Relaxed structures from a DFT study of cyclo[CH2CH2CH2CH2CH2CH2] adsorbed on Mo/N-terminated β-Mo2N(001)

They can include metastable forms and reference structures, such as a clean host or a free molecule. Learned potentials proposed many of the starting structures, and made any amorphous part.

A slab (C6H12Mo72N36), relaxed in rev-vdW-DF2 with the first 72 atoms held:
126
Lattice="12.0037 0 0 -3.0009 9.0027 0 0 0 30" pbc="T T F"
Mo 1.511 1.5 6
Mo 7.512 1.5 6
Mo -1.49 4.501 6
Mo 4.511 4.501 6
Mo 1.51 7.502 6
Mo 7.512 7.502 6
N 0.01 0 6.094
N 6.012 0 6.094
N 3.011 3.001 6.094
N 9.013 3.001 6.094
N 0.01 6.002 6.094
N 6.012 6.002 6.094
Mo 4.511 1.5 6.189
Mo 10.513 1.5 6.189
Mo 1.511 4.501 6.189
Mo 7.512 4.501 6.189
Mo -1.49 7.502 6.189
Mo 4.511 7.502 6.189
Mo 3.011 0 7.997
Mo 9.013 0 7.997
Mo 0.01 3.001 7.997
Mo 6.012 3.001 7.997
Mo 3.011 6.002 7.997
Mo 9.013 6.002 7.997
N 1.511 1.5 8.091
N 7.512 1.5 8.091
N -1.49 4.501 8.091
N 4.511 4.501 8.091
N 1.51 7.502 8.091
N 7.512 7.502 8.091
Mo 0.01 0 8.185
Mo 6.012 0 8.185
Mo 3.011 3.001 8.185
Mo 9.013 3.001 8.185
Mo 0.01 6.002 8.185
Mo 6.012 6.002 8.185
Mo 4.511 1.5 9.993
Mo 10.513 1.5 9.993
Mo 1.511 4.501 9.993
Mo 7.512 4.501 9.993
Mo -1.49 7.502 9.993
Mo 4.511 7.502 9.993
N 3.011 0 10.088
N 9.013 0 10.088
N 0.01 3.001 10.088
N 6.012 3.001 10.088
N 3.011 6.002 10.088
N 9.013 6.002 10.088
Mo 1.511 1.5 10.182
Mo 7.512 1.5 10.182
Mo -1.49 4.501 10.182
Mo 4.511 4.501 10.182
Mo 1.51 7.502 10.182
Mo 7.512 7.502 10.182
Mo 0.01 0 11.99
Mo 6.012 0 11.99
Mo 3.011 3.001 11.99
Mo 9.013 3.001 11.99
Mo 0.01 6.002 11.99
Mo 6.012 6.002 11.99
N 4.511 1.5 12.084
N 10.513 1.5 12.084
N 1.511 4.501 12.084
N 7.512 4.501 12.084
N -1.49 7.502 12.084
N 4.511 7.502 12.084
Mo 3.011 0 12.178
Mo 9.013 0 12.178
Mo 0.01 3.001 12.178
Mo 6.012 3.001 12.178
Mo 3.011 6.002 12.178
Mo 9.013 6.002 12.178
N 0.011 0.002 14.063
N 6.008 0.002 14.064
N 3.007 3.003 14.057
N 9.013 3 14.06
N 0.009 6 14.053
N 6.012 6.002 14.062
Mo 1.507 1.504 14.169
Mo 7.508 1.502 14.162
Mo -1.484 4.497 14.163
Mo 4.51 4.501 14.159
Mo 1.506 7.502 14.158
Mo 7.513 7.502 14.16
Mo 4.508 1.501 14.268
Mo 10.514 1.502 14.265
Mo 1.511 4.503 14.265
Mo 7.511 4.501 14.263
Mo -1.488 7.501 14.268
Mo 4.507 7.498 14.264
Mo 3.013 0.002 15.988
Mo 9.013 0.001 15.981
Mo -0.003 2.989 15.984
Mo 6.012 3.006 15.985
Mo 3.028 6.019 15.97
Mo 9.008 6 15.985
Mo 6.017 0.006 16.063
Mo 3.018 3.002 16.061
Mo 8.99 2.993 16.057
Mo 0.012 6.009 16.062
Mo 6.017 6.004 16.061
Mo 9.007 8.983 16.06
N 1.511 1.491 16.323
N 7.507 1.498 16.332
N 4.514 4.505 16.323
N 10.5 4.503 16.31
N 1.515 7.506 16.319
N 7.507 7.501 16.33
H -0.14 2.891 18.23
H 0.55 5.389 18.151
H 2.379 3.594 18.268
H -1.516 4.649 19.302
C 0.512 5.422 19.275
H 2.654 5.79 19.322
C -0.122 2.984 19.35
C 2.314 3.643 19.386
H 1.554 1.612 19.493
H 0.232 6.448 19.559
H 11.133 2.249 19.688
C -0.53 4.405 19.731
C 1.276 2.619 19.843
H 3.317 3.396 19.767
C 1.926 5.078 19.751
H -0.635 4.463 20.831
H 1.976 5.201 20.849
H 1.264 2.583 20.949

A slab (C6H12Mo72N36), relaxed in rev-vdW-DF2 with the first 72 atoms held:
126
Lattice="12.0037 0 0 -3.0009 9.0027 0 0 0 30" pbc="T T F"
Mo 1.511 1.5 6
Mo 7.512 1.5 6
Mo -1.49 4.501 6
Mo 4.511 4.501 6
Mo 1.51 7.502 6
Mo 7.512 7.502 6
N 0.01 0 6.094
N 6.012 0 6.094
N 3.011 3.001 6.094
N 9.013 3.001 6.094
N 0.01 6.002 6.094
N 6.012 6.002 6.094
Mo 4.511 1.5 6.189
Mo 10.513 1.5 6.189
Mo 1.511 4.501 6.189
Mo 7.512 4.501 6.189
Mo -1.49 7.502 6.189
Mo 4.511 7.502 6.189
Mo 3.011 0 7.997
Mo 9.013 0 7.997
Mo 0.01 3.001 7.997
Mo 6.012 3.001 7.997
Mo 3.011 6.002 7.997
Mo 9.013 6.002 7.997
N 1.511 1.5 8.091
N 7.512 1.5 8.091
N -1.49 4.501 8.091
N 4.511 4.501 8.091
N 1.51 7.502 8.091
N 7.512 7.502 8.091
Mo 0.01 0 8.185
Mo 6.012 0 8.185
Mo 3.011 3.001 8.185
Mo 9.013 3.001 8.185
Mo 0.01 6.002 8.185
Mo 6.012 6.002 8.185
Mo 4.511 1.5 9.993
Mo 10.513 1.5 9.993
Mo 1.511 4.501 9.993
Mo 7.512 4.501 9.993
Mo -1.49 7.502 9.993
Mo 4.511 7.502 9.993
N 3.011 0 10.088
N 9.013 0 10.088
N 0.01 3.001 10.088
N 6.012 3.001 10.088
N 3.011 6.002 10.088
N 9.013 6.002 10.088
Mo 1.511 1.5 10.182
Mo 7.512 1.5 10.182
Mo -1.49 4.501 10.182
Mo 4.511 4.501 10.182
Mo 1.51 7.502 10.182
Mo 7.512 7.502 10.182
Mo 0.01 0 11.99
Mo 6.012 0 11.99
Mo 3.011 3.001 11.99
Mo 9.013 3.001 11.99
Mo 0.01 6.002 11.99
Mo 6.012 6.002 11.99
N 4.511 1.5 12.084
N 10.513 1.5 12.084
N 1.511 4.501 12.084
N 7.512 4.501 12.084
N -1.49 7.502 12.084
N 4.511 7.502 12.084
Mo 3.011 0 12.178
Mo 9.013 0 12.178
Mo 0.01 3.001 12.178
Mo 6.012 3.001 12.178
Mo 3.011 6.002 12.178
Mo 9.013 6.002 12.178
N 3.01 3.002 14.062
N 9.013 3.004 14.056
N 0.008 6.003 14.062
N 6.014 6 14.053
N -2.993 9.002 14.063
N 3.013 9.001 14.064
Mo 1.509 1.502 14.16
Mo 7.515 1.5 14.158
Mo -1.498 4.506 14.167
Mo 4.513 4.503 14.158
Mo 1.513 7.501 14.162
Mo 7.515 7.498 14.166
Mo 4.515 1.504 14.264
Mo 10.511 1.502 14.268
Mo 1.511 4.502 14.263
Mo 7.511 4.501 14.265
Mo -1.492 7.501 14.265
Mo 4.513 7.501 14.269
Mo 9.009 0.001 15.987
Mo 0.013 3.003 15.985
Mo 5.994 2.983 15.97
Mo 3.008 5.997 15.985
Mo 9.024 6.015 15.985
Mo 0.009 9.002 15.981
Mo 0.017 0.022 16.059
Mo 3.004 2.997 16.062
Mo 9.01 2.993 16.061
Mo 0.03 6.008 16.058
Mo 6.005 5.999 16.061
Mo 3.006 8.997 16.063
N 1.515 1.502 16.331
N 7.506 1.498 16.322
N -1.481 4.5 16.318
N 4.506 4.498 16.319
N 1.514 7.505 16.332
N 7.511 7.514 16.316
H 8.428 3.616 18.218
H 6.621 5.439 18.174
H 9.121 6.126 18.242
H 6.247 3.293 19.279
C 8.393 3.64 19.34
C 6.606 5.437 19.297
H 10.423 4.402 19.448
C 9.044 6.077 19.363
H 7.375 7.466 19.375
H 5.584 5.705 19.604
H 8.648 2.626 19.685
C 6.959 4.011 19.726
H -2.223 6.818 19.712
C 9.418 4.667 19.815
C 7.626 6.469 19.773
H 6.844 3.924 20.822
H 9.465 4.65 20.92
H 7.582 6.541 20.875

A slab (C6H12Mo72N36), relaxed in rev-vdW-DF2 with the first 72 atoms held:
126
Lattice="12.0037 0 0 -3.0009 9.0027 0 0 0 30" pbc="T T F"
Mo 1.511 1.5 6
Mo 7.512 1.5 6
Mo -1.49 4.501 6
Mo 4.511 4.501 6
Mo 1.51 7.502 6
Mo 7.512 7.502 6
N 0.01 0 6.094
N 6.012 0 6.094
N 3.011 3.001 6.094
N 9.013 3.001 6.094
N 0.01 6.002 6.094
N 6.012 6.002 6.094
Mo 4.511 1.5 6.189
Mo 10.513 1.5 6.189
Mo 1.511 4.501 6.189
Mo 7.512 4.501 6.189
Mo -1.49 7.502 6.189
Mo 4.511 7.502 6.189
Mo 3.011 0 7.997
Mo 9.013 0 7.997
Mo 0.01 3.001 7.997
Mo 6.012 3.001 7.997
Mo 3.011 6.002 7.997
Mo 9.013 6.002 7.997
N 1.511 1.5 8.091
N 7.512 1.5 8.091
N -1.49 4.501 8.091
N 4.511 4.501 8.091
N 1.51 7.502 8.091
N 7.512 7.502 8.091
Mo 0.01 0 8.185
Mo 6.012 0 8.185
Mo 3.011 3.001 8.185
Mo 9.013 3.001 8.185
Mo 0.01 6.002 8.185
Mo 6.012 6.002 8.185
Mo 4.511 1.5 9.993
Mo 10.513 1.5 9.993
Mo 1.511 4.501 9.993
Mo 7.512 4.501 9.993
Mo -1.49 7.502 9.993
Mo 4.511 7.502 9.993
N 3.011 0 10.088
N 9.013 0 10.088
N 0.01 3.001 10.088
N 6.012 3.001 10.088
N 3.011 6.002 10.088
N 9.013 6.002 10.088
Mo 1.511 1.5 10.182
Mo 7.512 1.5 10.182
Mo -1.49 4.501 10.182
Mo 4.511 4.501 10.182
Mo 1.51 7.502 10.182
Mo 7.512 7.502 10.182
Mo 0.01 0 11.99
Mo 6.012 0 11.99
Mo 3.011 3.001 11.99
Mo 9.013 3.001 11.99
Mo 0.01 6.002 11.99
Mo 6.012 6.002 11.99
N 4.511 1.5 12.084
N 10.513 1.5 12.084
N 1.511 4.501 12.084
N 7.512 4.501 12.084
N -1.49 7.502 12.084
N 4.511 7.502 12.084
Mo 3.011 0 12.178
Mo 9.013 0 12.178
Mo 0.01 3.001 12.178
Mo 6.012 3.001 12.178
Mo 3.011 6.002 12.178
Mo 9.013 6.002 12.178
N 9.015 2.997 14.05
N 0.007 0.005 14.057
N 6.013 -0.001 14.063
N 3.009 3.002 14.063
N 0.009 6.001 14.064
N 6.013 6.003 14.065
Mo 1.504 1.51 14.167
Mo 7.517 1.496 14.164
Mo -1.485 4.496 14.162
Mo 4.512 4.503 14.16
Mo 1.51 7.502 14.162
Mo 7.503 7.508 14.166
Mo 4.514 1.502 14.264
Mo 10.514 1.501 14.267
Mo 1.508 4.498 14.267
Mo 7.511 4.5 14.264
Mo -1.49 7.5 14.261
Mo 4.513 7.506 14.268
Mo 9.018 0.004 15.989
Mo 0.006 2.995 15.989
Mo 6.002 3.001 15.983
Mo 3.011 6.001 15.983
Mo 9.015 6.007 15.982
Mo -2.964 8.975 16.049
Mo 0.014 9.002 15.983
Mo 3.022 2.999 16.062
Mo 8.992 3.021 16.055
Mo 0.016 6.017 16.064
Mo 6.011 5.992 16.063
Mo 2.998 8.997 16.063
N 1.518 1.496 16.327
N 7.5 1.503 16.317
N -1.491 4.511 16.315
N 4.51 4.503 16.33
N 1.512 7.501 16.333
N 7.513 7.498 16.328
H 9.53 0.638 18.136
H -0.629 2.485 18.125
H 8.854 3.161 18.373
H 11.774 0.248 19.039
C -0.572 2.387 19.242
C 9.636 0.589 19.253
H 7.62 1.344 19.523
H 0.464 2.627 19.527
C 9 3.023 19.478
H -1.326 4.403 19.504
H 6.396 8.558 19.546
C 11.092 0.933 19.579
C 10.44 3.381 19.841
C 8.645 1.584 19.852
H 8.289 3.735 19.927
H 11.273 0.758 20.656
H 10.54 3.375 20.942
H 8.657 1.491 20.953

A slab (C6H12Mo72N36), relaxed in rev-vdW-DF2 with the first 72 atoms held:
126
Lattice="12.0037 0 0 -3.0009 9.0027 0 0 0 30" pbc="T T F"
Mo 1.511 1.5 6
Mo 7.512 1.5 6
Mo -1.49 4.501 6
Mo 4.511 4.501 6
Mo 1.51 7.502 6
Mo 7.512 7.502 6
N 0.01 0 6.094
N 6.012 0 6.094
N 3.011 3.001 6.094
N 9.013 3.001 6.094
N 0.01 6.002 6.094
N 6.012 6.002 6.094
Mo 4.511 1.5 6.189
Mo 10.513 1.5 6.189
Mo 1.511 4.501 6.189
Mo 7.512 4.501 6.189
Mo -1.49 7.502 6.189
Mo 4.511 7.502 6.189
Mo 3.011 0 7.997
Mo 9.013 0 7.997
Mo 0.01 3.001 7.997
Mo 6.012 3.001 7.997
Mo 3.011 6.002 7.997
Mo 9.013 6.002 7.997
N 1.511 1.5 8.091
N 7.512 1.5 8.091
N -1.49 4.501 8.091
N 4.511 4.501 8.091
N 1.51 7.502 8.091
N 7.512 7.502 8.091
Mo 0.01 0 8.185
Mo 6.012 0 8.185
Mo 3.011 3.001 8.185
Mo 9.013 3.001 8.185
Mo 0.01 6.002 8.185
Mo 6.012 6.002 8.185
Mo 4.511 1.5 9.993
Mo 10.513 1.5 9.993
Mo 1.511 4.501 9.993
Mo 7.512 4.501 9.993
Mo -1.49 7.502 9.993
Mo 4.511 7.502 9.993
N 3.011 0 10.088
N 9.013 0 10.088
N 0.01 3.001 10.088
N 6.012 3.001 10.088
N 3.011 6.002 10.088
N 9.013 6.002 10.088
Mo 1.511 1.5 10.182
Mo 7.512 1.5 10.182
Mo -1.49 4.501 10.182
Mo 4.511 4.501 10.182
Mo 1.51 7.502 10.182
Mo 7.512 7.502 10.182
Mo 0.01 0 11.99
Mo 6.012 0 11.99
Mo 3.011 3.001 11.99
Mo 9.013 3.001 11.99
Mo 0.01 6.002 11.99
Mo 6.012 6.002 11.99
N 4.511 1.5 12.084
N 10.513 1.5 12.084
N 1.511 4.501 12.084
N 7.512 4.501 12.084
N -1.49 7.502 12.084
N 4.511 7.502 12.084
Mo 3.011 0 12.178
Mo 9.013 0 12.178
Mo 0.01 3.001 12.178
Mo 6.012 3.001 12.178
Mo 3.011 6.002 12.178
Mo 9.013 6.002 12.178
N 3.011 3.003 14.055
N 9.012 3.001 14.062
N 0.012 6 14.055
N 6.01 6.003 14.061
N -2.989 9.001 14.064
N 3.009 9.001 14.063
Mo 1.513 1.5 14.158
Mo 7.51 1.501 14.16
Mo -1.489 4.502 14.159
Mo 4.504 4.506 14.166
Mo 1.514 7.498 14.167
Mo 7.515 7.501 14.162
Mo 4.509 1.502 14.268
Mo 10.517 1.504 14.264
Mo 1.51 4.5 14.265
Mo 7.513 4.501 14.263
Mo -1.488 7.501 14.269
Mo 4.51 7.501 14.265
Mo 3.008 0 15.988
Mo -0.008 2.983 15.97
Mo 6.015 3.003 15.985
Mo 3.023 6.014 15.985
Mo 9.01 5.997 15.985
Mo 6.011 9.002 15.981
Mo 6.018 0.021 16.059
Mo 3.009 2.992 16.061
Mo 9.006 2.997 16.062
Mo 0.003 5.999 16.061
Mo 6.032 6.008 16.058
Mo -2.996 8.996 16.063
N 1.504 1.497 16.321
N 7.517 1.502 16.331
N -1.495 4.498 16.321
N 4.521 4.5 16.316
N 1.51 7.513 16.318
N 7.516 7.504 16.332
H 2.434 3.596 18.205
H 0.63 5.425 18.191
H 3.134 6.103 18.243
H 0.265 3.268 19.282
C 2.411 3.609 19.328
C 0.628 5.412 19.314
H 4.444 4.365 19.422
C 3.069 6.045 19.364
H 1.403 7.437 19.404
H -0.39 5.679 19.634
H 2.666 2.592 19.661
C 0.982 3.981 19.729
H 3.811 6.781 19.712
C 3.444 4.63 19.801
C 1.655 6.436 19.79
H 0.876 3.885 20.825
H 3.501 4.604 20.905
H 1.622 6.498 20.894

A slab (C6H12Mo72N36), relaxed in rev-vdW-DF2 with the first 72 atoms held:
126
Lattice="12.0037 0 0 -3.0009 9.0027 0 0 0 30" pbc="T T F"
Mo 1.511 1.5 6
Mo 7.512 1.5 6
Mo -1.49 4.501 6
Mo 4.511 4.501 6
Mo 1.51 7.502 6
Mo 7.512 7.502 6
N 0.01 0 6.094
N 6.012 0 6.094
N 3.011 3.001 6.094
N 9.013 3.001 6.094
N 0.01 6.002 6.094
N 6.012 6.002 6.094
Mo 4.511 1.5 6.189
Mo 10.513 1.5 6.189
Mo 1.511 4.501 6.189
Mo 7.512 4.501 6.189
Mo -1.49 7.502 6.189
Mo 4.511 7.502 6.189
Mo 3.011 0 7.997
Mo 9.013 0 7.997
Mo 0.01 3.001 7.997
Mo 6.012 3.001 7.997
Mo 3.011 6.002 7.997
Mo 9.013 6.002 7.997
N 1.511 1.5 8.091
N 7.512 1.5 8.091
N -1.49 4.501 8.091
N 4.511 4.501 8.091
N 1.51 7.502 8.091
N 7.512 7.502 8.091
Mo 0.01 0 8.185
Mo 6.012 0 8.185
Mo 3.011 3.001 8.185
Mo 9.013 3.001 8.185
Mo 0.01 6.002 8.185
Mo 6.012 6.002 8.185
Mo 4.511 1.5 9.993
Mo 10.513 1.5 9.993
Mo 1.511 4.501 9.993
Mo 7.512 4.501 9.993
Mo -1.49 7.502 9.993
Mo 4.511 7.502 9.993
N 3.011 0 10.088
N 9.013 0 10.088
N 0.01 3.001 10.088
N 6.012 3.001 10.088
N 3.011 6.002 10.088
N 9.013 6.002 10.088
Mo 1.511 1.5 10.182
Mo 7.512 1.5 10.182
Mo -1.49 4.501 10.182
Mo 4.511 4.501 10.182
Mo 1.51 7.502 10.182
Mo 7.512 7.502 10.182
Mo 0.01 0 11.99
Mo 6.012 0 11.99
Mo 3.011 3.001 11.99
Mo 9.013 3.001 11.99
Mo 0.01 6.002 11.99
Mo 6.012 6.002 11.99
N 4.511 1.5 12.084
N 10.513 1.5 12.084
N 1.511 4.501 12.084
N 7.512 4.501 12.084
N -1.49 7.502 12.084
N 4.511 7.502 12.084
Mo 3.011 0 12.178
Mo 9.013 0 12.178
Mo 0.01 3.001 12.178
Mo 6.012 3.001 12.178
Mo 3.011 6.002 12.178
Mo 9.013 6.002 12.178
N 6.012 0 14.062
N 3.01 3.001 14.064
N 9.015 3.003 14.064
N 0.008 6.004 14.061
N 6.013 6 14.061
N -2.99 9.001 14.051
Mo 1.508 1.497 14.159
Mo 7.513 1.5 14.16
Mo -1.497 4.507 14.171
Mo 4.511 4.501 14.163
Mo 1.51 7.504 14.16
Mo 7.519 7.5 14.156
Mo 4.509 1.498 14.265
Mo 10.514 1.5 14.267
Mo 1.51 4.5 14.264
Mo 7.511 4.499 14.265
Mo -1.487 7.505 14.267
Mo 4.512 7.503 14.263
Mo 3.019 0.005 15.979
Mo 9.008 0.001 15.982
Mo 0.014 3.004 15.985
Mo 6.014 3.001 15.983
Mo 3.011 6.005 15.983
Mo 9.011 6 15.991
Mo 0.012 0.013 16.063
Mo 3.016 3.007 16.063
Mo 9.012 2.988 16.061
Mo 0.025 5.999 16.056
Mo 5.992 5.989 16.057
Mo 3.014 9 16.061
N 1.518 1.504 16.32
N 7.508 1.5 16.328
N -1.486 4.496 16.328
N 4.507 4.499 16.335
N 1.513 7.503 16.329
N 7.5 7.505 16.291
H 8.927 6.213 18.198
H 9.012 8.79 18.299
H -1 7.406 18.87
H 6.807 7.569 18.918
C 9.247 6.192 19.277
H 9.811 5.254 19.4
C -2.664 8.71 19.371
C -1.878 7.412 19.541
H 0.97 0.59 19.552
H 7.337 5.339 19.854
H 10.508 0.659 20.038
C 7.193 7.51 19.953
C 7.972 6.2 20.12
C 8.072 8.734 20.226
H -1.492 7.36 20.576
H 6.312 7.516 20.614
H 8.254 6.072 21.182
H 8.367 8.749 21.291
